Relaxed structures: InAs/Al0.625Ga0.375As0.375Sb0.625 on InP(001)

Each layer is strained to the substrate's lattice, and an alloy is one quasirandom cell.

A superlattice of the two layers (Al15As32Ga9In24Sb16), relaxed in r2SCAN:
96
Lattice="8.3226 0 0 0 8.3226 0 0 0 37.0153" pbc="T T T"
In 0.027 4.095 0.741
In 0 0.056 0.775
In 4.165 0.013 0.91
In 4.134 4.152 0.882
As 2.043 0.013 2.409
As 6.283 0.014 2.409
As 2.039 4.144 2.412
As 6.281 4.146 2.361
In 2.069 2.076 3.999
In 6.253 2.094 3.981
In 2.053 6.242 3.967
In 6.273 6.227 3.951
As 4.166 2.082 5.546
As 4.167 6.238 5.508
As 8.318 2.082 5.572
As 8.32 6.238 5.566
In 0.001 4.161 7.14
In 4.162 4.17 7.111
In 4.164 8.31 7.107
In 8.321 8.32 7.136
As 2.09 4.162 8.697
As 6.235 4.162 8.696
As 2.09 8.319 8.697
As 6.235 8.318 8.697
In 2.084 2.081 10.273
In 6.242 2.079 10.267
In 2.084 6.238 10.275
In 6.24 6.24 10.27
As 4.166 2.084 11.843
As 8.321 2.084 11.847
As 4.166 6.236 11.845
As 8.32 6.235 11.841
In 4.163 0 13.406
In 4.178 4.159 13.423
In 8.309 4.164 13.43
In 0.001 8.316 13.412
As 2.088 4.167 14.976
As 6.238 4.166 15.029
As 2.087 8.312 14.975
As 6.239 8.314 14.981
In 2.079 2.08 16.528
In 6.243 2.055 16.569
In 2.106 6.237 16.557
In 6.223 6.264 16.594
As 0.019 2.065 18.13
As 4.142 2.059 18.137
As 0.021 6.26 18.129
As 4.146 6.252 18.201
Ga 0.01 4.165 19.437
Ga 4.153 4.124 19.499
Al 0.088 8.322 19.491
Ga 4.091 0.027 19.563
As 2.05 0.028 20.98
Sb 6.272 0.017 21.037
Sb 2.053 4.145 21.042
Sb 6.272 4.132 21.03
Al 2.061 6.381 22.444
Al 1.979 1.953 22.527
Al 6.253 6.235 22.584
Al 6.37 2.074 22.665
As 0.057 2.03 24.092
Sb 4.132 2.044 24.052
Sb 0.043 6.267 24.131
Sb 4.113 6.285 24.081
Al 0.119 4.026 25.546
Ga 4.045 4.15 25.571
Al 4.157 0.021 25.707
Al 0.009 0.112 25.653
As 2.079 0.039 27.038
As 6.243 0.057 27.034
As 2.083 4.117 27.033
Sb 6.228 4.13 27.031
Al 2.075 6.24 28.337
Al 6.248 6.375 28.449
Ga 2.15 2.078 28.466
Ga 6.138 1.988 28.565
Sb 0.019 2.048 29.989
As 4.111 2.04 29.973
Sb 0.04 6.288 29.981
Sb 4.124 6.272 29.99
Ga 4.153 4.042 31.407
Ga 4.048 0.111 31.521
Ga 8.319 4.168 31.474
Al 0.129 0.006 31.621
Sb 6.223 0.046 33.025
Sb 2.088 4.13 33.017
Sb 6.226 4.112 33.013
As 2.101 0.059 33.069
Al 6.189 6.24 34.542
Al 2.117 6.35 34.455
Al 1.991 2.001 34.598
Al 6.355 2.077 34.686
Sb 0.017 6.255 36.025
As 0.034 2.059 36.09
Sb 4.149 2.069 36.107
Sb 4.126 6.259 36.125
